Relaxed surfaces of ZrGaPt (P-62m)

Miller indices refer to the conventional cell with roughly a = 7.1 Å, c = 3.5 Å. A slab's termination, or an adsorbate's site, needn't be the most stable one. Unless it was free, the lattice is the bulk crystal's, which may come from another functional.

A (11-21) slab (15 Ga, 15 Pt and 15 Zr atoms), relaxed in r2SCAN with the first 13 atoms held:
45
Lattice="7.9846 0 0 -1.5597 7.8308 0 0 0 26.3949" pbc="T T F"
Ga 4.895 5.966 11.226
Pt 3.244 3.953 11.298
Pt 7.236 2.331 12.564
Pt 0.873 7.552 12.564
Zr 5.164 0.42 12.827
Zr -0.597 5.146 12.827
Ga 4.895 3.395 13.233
Ga 2.373 5.464 13.233
Zr 1.982 2.416 13.306
Ga 0.092 0.112 13.759
Pt 4.865 5.93 13.83
Pt 4.054 1.698 15.097
Pt 0.873 4.308 15.097
Pt 5.686 3.467 7.672
Pt 2.29 6.254 7.672
Zr 4.183 1.137 7.927
Zr 0.298 4.324 7.927
Ga 7.217 1.318 7.962
Ga -0.117 7.336 7.962
Ga 3.213 3.916 8.289
Zr 5.073 6.183 8.404
Pt 1.62 1.974 8.765
Pt 5.645 0.407 10.072
Pt -0.703 5.616 10.072
Zr 5.782 3.175 10.275
Zr 1.985 6.291 10.275
Zr 0.375 0.457 10.72
Ga 3.269 1.431 10.717
Ga 0.765 3.485 10.717
Zr 6.803 2.394 15.36
Zr 1.019 7.14 15.36
Zr 3.63 4.424 15.799
Ga 6.513 5.405 15.781
Ga 4.029 7.444 15.781
Ga 1.727 2.105 16.171
Pt 0.106 0.129 16.361
Pt 5.563 3.585 17.565
Pt 2.43 6.157 17.565
Zr 4.181 1.112 17.883
Zr 0.273 4.318 17.883
Zr 5.214 6.355 18.241
Ga 6.974 1.512 18.492
Ga 0.12 7.135 18.492
Pt 1.55 1.889 18.581
Ga 3.161 3.852 18.667

A (11-21) slab (30 Ga, 30 Pt and 30 Zr atoms), relaxed in r2SCAN with the first 32 atoms held:
90
Lattice="7.9846 0 0 3.1194 15.6616 0 0 0 27.661" pbc="T T F"
Zr 3.542 1.557 11.561
Zr 7.326 4.661 11.561
Zr 5.102 9.388 11.561
Zr 8.885 12.492 11.561
Ga 2.311 4.344 11.967
Ga 4.833 6.413 11.967
Zr 1.92 7.391 12.04
Ga 3.871 12.174 11.967
Ga 6.393 14.243 11.967
Zr 3.48 15.222 12.04
Ga 6.455 1.865 12.492
Ga 8.014 9.696 12.492
Pt 4.803 3.878 12.564
Pt 6.363 11.708 12.564
Pt 2.433 0.279 13.83
Pt 8.796 5.5 13.83
Pt 3.992 8.11 13.83
Pt 10.355 13.33 13.83
Zr 0.963 2.685 14.093
Zr 6.723 7.411 14.093
Zr 2.522 10.515 14.093
Zr 8.283 15.242 14.093
Ga 3.933 2.367 14.499
Ga 6.455 4.436 14.499
Ga 5.493 10.198 14.499
Ga 8.014 12.267 14.499
Zr 3.542 5.415 14.572
Zr 5.102 13.246 14.572
Ga 1.651 7.719 15.025
Ga 3.211 15.55 15.025
Pt 6.425 1.901 15.097
Pt 7.985 9.732 15.097
Pt 7.588 0.447 7.764
Pt 3.855 1.64 8.946
Pt 7.221 4.423 8.94
Pt 5.393 9.426 8.939
Pt 8.757 12.158 8.949
Zr 1.839 3.567 9.194
Ga 8.76 6.558 9.213
Zr 5.73 6.743 9.207
Ga 2.981 8.348 9.235
Zr 3.399 11.33 9.196
Zr 7.28 14.522 9.181
Ga 1.567 0.502 9.256
Ga 10.301 14.205 9.276
Zr 6.592 1.733 9.632
Ga 4.743 3.979 9.593
Ga 6.308 11.75 9.638
Zr 8.168 9.471 9.676
Pt 3.147 5.895 10.039
Pt 4.718 13.717 10.037
Pt 0.855 2.215 11.336
Pt 8.761 15.264 11.326
Pt 7.206 7.422 11.366
Pt 2.41 10.048 11.352
Pt 2.489 3.387 16.491
Pt 5.731 6.052 16.519
Pt 4.047 11.205 16.546
Pt 7.314 13.883 16.519
Zr 2.657 0.573 16.591
Zr 8.47 5.326 16.586
Zr 4.207 8.393 16.579
Zr 10.029 13.18 16.591
Zr 5.243 3.346 17.048
Zr 6.799 11.174 17.044
Ga 5.67 0.334 17.064
Ga 8.101 2.35 17.067
Ga 7.218 8.163 17.096
Ga 9.679 10.162 17.095
Ga 4.934 13.465 17.454
Pt 1.765 7.555 17.592
Pt 3.31 15.453 17.615
Ga 3.377 5.587 17.682
Pt 3.994 1.66 18.8
Pt 7.159 4.295 18.814
Pt 5.443 9.532 18.822
Pt 8.667 12.133 18.814
Zr 1.852 3.463 19.165
Zr 5.639 6.723 19.185
Zr 7.301 14.581 19.225
Zr 3.351 11.462 19.256
Zr 6.791 1.491 19.474
Ga 8.39 6.496 19.494
Ga 3.042 8.7 19.502
Zr 8.204 9.413 19.496
Ga 1.696 0.712 19.731
Ga 10.079 14.207 19.748
Ga 4.7 4.025 19.814
Pt 4.66 13.817 19.849
Ga 6.27 11.81 19.927

A (10-11) slab (24 Ga, 24 Pt and 24 Zr atoms), relaxed in r2SCAN with the first 26 atoms held:
72
Lattice="7.9846 0 0 1.6218 12.7567 0 0 0 27.4352" pbc="T T F"
Pt 7.236 3.609 11.645
Pt 4.054 9.987 11.645
Pt 3.244 1.618 12.163
Zr 1.323 5.468 12.163
Pt 8.047 7.996 12.163
Zr 6.126 11.846 12.163
Pt 4.054 6.005 12.681
Pt 8.858 12.383 12.681
Ga 5.735 1.809 12.896
Ga 2.554 8.187 12.896
Zr 0.721 1.938 13.396
Zr 5.524 8.317 13.396
Ga 3.214 3.707 13.718
Ga 8.017 10.086 13.718
Zr 6.126 4.635 14.04
Zr 2.945 11.013 14.04
Ga 3.214 0.551 14.539
Ga 8.017 6.929 14.539
Pt 0.873 4.418 14.754
Pt 5.676 10.796 14.754
Pt 4.865 2.427 15.272
Zr 2.945 6.276 15.272
Pt 1.684 8.805 15.272
Zr 7.748 12.655 15.272
Pt 0.873 0.435 15.79
Pt 5.676 6.814 15.79
Ga 4.912 8.726 7.755
Zr 2.928 3.001 8.092
Zr 7.721 9.466 8.066
Ga 4.782 5.383 8.309
Ga 1.62 11.753 8.367
Pt 2.443 9.293 8.647
Pt 5.536 2.942 8.7
Pt 1.603 0.821 9.049
Pt 6.43 7.129 9.033
Zr 4.478 11.115 9.087
Zr 7.658 4.668 9.165
Ga 0.977 7.294 9.537
Ga 4.153 0.926 9.617
Pt 2.442 5.123 9.591
Pt 7.255 11.568 9.643
Zr 7.046 1.126 10.214
Zr 3.844 7.453 10.212
Ga 1.541 2.859 10.612
Ga 6.345 9.242 10.599
Zr 4.514 3.816 10.995
Zr 1.343 10.163 10.962
Ga 6.392 6.14 11.43
Ga 3.196 12.502 11.44
Ga 7.347 2.627 16.002
Ga 4.178 9.014 15.992
Zr 7.151 9.109 16.441
Zr 2.36 2.714 16.455
Ga 4.904 4.532 16.829
Ga 1.699 10.92 16.832
Zr 7.802 5.429 17.214
Zr 4.604 11.866 17.233
Pt 2.51 5.173 17.791
Pt 7.325 11.561 17.841
Ga 4.907 1.271 17.876
Ga 1.654 7.626 17.851
Zr 7.774 0.735 18.269
Zr 4.507 7.146 18.34
Pt 6.547 3.194 18.409
Pt 3.263 9.615 18.364
Pt 2.457 1.419 18.764
Pt 7.179 7.667 18.763
Ga 5.691 9.803 19.027
Ga 0.951 3.463 19.141
Zr 8.665 9.825 19.329
Zr 3.964 3.628 19.397
Ga 6.201 5.383 19.689

A (30-32) slab (24 Ga, 24 Pt and 24 Zr atoms), relaxed in r2SCAN:
72
Lattice="7.1278 0 0 0 16.3999 0 0 0 25.043" pbc="T T F"
Ga 0.903 0.061 7.521
Ga 0.83 4.86 7.707
Zr 2.102 13.611 7.746
Zr 2.836 2.492 7.87
Ga 1.653 10.69 7.932
Pt 3.381 16.078 7.945
Pt 0.145 2.382 7.977
Pt 3.455 5.171 8.067
Zr 1.881 7.45 8.27
Ga 4.51 9.307 8.771
Ga 5.263 3.559 8.949
Zr 5.766 6.576 8.908
Pt 3.664 11.702 9.134
Zr 6.399 11.779 9.069
Ga 4.624 14.121 9.159
Pt 0.075 14.531 9.205
Zr 5.692 0.489 9.331
Pt 7.102 9.096 9.283
Ga 0.981 2.25 10.303
Zr 2.235 15.903 10.29
Pt 3.579 1.96 10.433
Pt 3.535 7.354 10.381
Pt 0.006 4.619 10.454
Ga 1.714 12.842 10.467
Zr 2.845 4.649 10.573
Ga 0.87 7.061 10.844
Zr 2.281 9.812 10.772
Zr 5.607 8.914 11.624
Ga 4.536 11.657 11.578
Pt 0.011 11.25 11.651
Pt 0.016 0.346 11.759
Ga 5.286 5.918 11.821
Pt 3.6 14.059 11.803
Zr 6.419 14.014 11.865
Zr 5.715 2.851 12.046
Ga 4.529 0.087 12.122
Ga 0.965 4.741 12.921
Zr 2.151 1.978 12.997
Pt 0.036 7.169 13.24
Zr 2.855 7.214 13.178
Ga 1.722 15.31 13.222
Pt 3.58 4.482 13.284
Pt 3.575 9.978 13.392
Zr 2.043 12.314 13.419
Ga 0.972 9.571 13.465
Ga 4.433 14.167 14.199
Zr 5.845 11.416 14.271
Zr 6.409 0.179 14.47
Pt 3.57 0.209 14.589
Pt 0.015 2.868 14.61
Ga 5.278 8.386 14.576
Ga 4.545 2.578 14.74
Pt 7.099 13.875 14.662
Zr 5.799 5.325 14.753
Zr 2.129 4.34 15.711
Pt 3.638 6.697 15.838
Pt 3.539 12.132 15.76
Ga 1.06 7.108 15.884
Pt 0.1 9.526 15.909
Zr 2.835 9.449 15.974
Ga 1.699 1.27 16.094
Zr 2.202 14.652 16.135
Ga 0.946 11.921 16.272
Zr 5.445 13.778 16.773
Pt 7.019 16.057 16.976
Pt 3.709 2.446 17.066
Pt 6.945 5.15 17.098
Ga 5.216 10.538 17.111
Zr 6.4 2.337 17.173
Zr 5.666 7.617 17.297
Ga 4.394 16.368 17.336
Ga 4.467 4.767 17.522

A (20-21) slab (15 Ga, 15 Pt and 15 Zr atoms), relaxed in r2SCAN with the first 16 atoms held:
45
Lattice="7.1278 0 0 3.5639 9.4816 0 0 0 26.0276" pbc="T T F"
Ga 5.245 6.829 11.499
Zr 5.715 3.87 12.185
Pt 7.128 1.418 12.28
Ga 4.505 1.14 12.604
Ga 8.069 5.767 12.737
Pt 7.128 8.194 12.671
Zr 9.953 8.194 12.671
Pt 3.564 5.489 13.061
Zr 2.151 3.037 13.156
Ga 1.681 0.078 13.842
Zr 5.715 6.601 14.528
Pt 7.128 4.149 14.623
Ga 4.505 3.872 14.947
Pt 3.564 1.444 15.013
Zr 6.39 1.444 15.013
Ga 8.069 8.498 15.08
Ga 7.899 5.033 7.636
Pt 3.443 5.393 7.829
Zr 9.019 7.706 7.8
Ga 0.926 0.156 7.883
Zr 2.857 2.663 8.045
Pt 7.279 2.552 8.085
Zr 5.695 6.985 8.499
Pt 7.071 9.469 8.486
Ga 5.33 4.001 8.917
Zr 5.743 1.052 9.766
Pt 3.527 8.081 9.919
Pt 7.112 5.365 10.326
Ga 8.076 2.999 10.419
Zr 2.836 5.362 10.363
Ga 8.019 7.794 10.352
Pt 3.568 2.676 10.64
Zr 2.108 0.258 10.819
Zr 9.268 5.792 15.435
Pt 3.567 8.254 15.404
Ga 1.774 2.843 16.328
Zr 5.698 9.37 16.862
Pt 7.085 6.89 17.017
Zr 6.433 4.18 17.266
Pt 3.664 4.3 17.295
Pt 7.045 1.501 17.538
Ga 4.486 6.752 17.476
Zr 9.114 8.688 17.642
Ga 4.385 1.863 17.731
Ga 9.116 5.849 18.315
